Sr2CPNIBr (Pm)

Sr2CPNIBr was derived from Ba2CN2Br2 (C2/m; itself a constructed crystal) by replacing 50% of the N by P in an ordered pattern, then making a 2 + 2 superlattice of Br and I (100) planes (on the ordered crystal's own axes), then replacing Ba by Sr.

We optimised the atoms and lattice with plane-wave r2SCAN in VASP, keeping the symmetry. We then ran the hybrid HSE06 (VASP) on the result. For comparison we relaxed it with PBEsol (VASP).

Computing times, on virtual CPUs of a shared Intel Xeon server
Method | k-points | One run
r2SCAN (VASP) | 5×3×2 | not given
r2SCAN (GPAW) | 5×3×2 | 29 min on 8 CPUs
PBEsol (VASP) | 5×3×2 | not given
GLLB-SC (GPAW) | 5×3×2 | 6.1 min on 2 CPUs
HLE17 (VASP) | 5×3×2 | not given
DD-r2SCANH (VASP) | 3×2×1 | not given
HSE06 (VASP) | 3×2×1 | not given
One run is the wall time to compute the 14-atom cell from scratch, at fixed geometry with those k-points, plus any analysis of its bands, orbitals and charges, which differs between methods. One run of DD-r2SCANH (VASP) leaves out the run for its permittivity.

Spin-orbit coupling is left out of the properties listed below, though the crystal holds I. The formation energy's elemental references include the Br2 molecule, diamond-cubic C, the I2 molecule and orthorhombic P.

The crystal is monoclinic (Pm). Its primitive cell in extended XYZ format, in Å:
14
Lattice="0 -4.7746 0 -8.0778 0 0.0887 -1.5538 0 -10.4564" pbc="T T T"
C -9.531 0 -10.156
C -8.651 -2.387 -4.84
P -1.459 -2.387 -6.345
P -0.702 0 -1.244
N -8.959 0 -9.088
N -8.022 -2.387 -3.811
I -4.215 -2.387 -9.188
I -6.292 0 -6.555
Br -3.462 0 -3.848
Br -5.418 -2.387 -1.411
Sr -7.647 -2.387 -8.666
Sr -6.624 0 -3.231
Sr -3.014 0 -7.155
Sr -2.281 -2.387 -2.177

Band gap (eV): r2SCAN gives 3.17, HSE06 gives 3.78, PBEsol gives 2.73
Formation energy (eV/atom): r2SCAN gives −1.363, PBEsol gives −1.169
Volume per atom (Å³): r2SCAN gives 28.85, PBEsol gives 27.72
Harmonic-mean electron mass (m_e): r2SCAN gives 1.420, PBEsol gives 1.350

In r2SCAN the gap is indirect; the conduction edge is mainly Sr d and C p. GLLB-SC in the program GPAW disagrees on the band gap, giving 4.87 eV.

At 0 K, the machine-learned potential MACE-MPA-0 finds no imaginary vibration in a supercell of 56 atoms.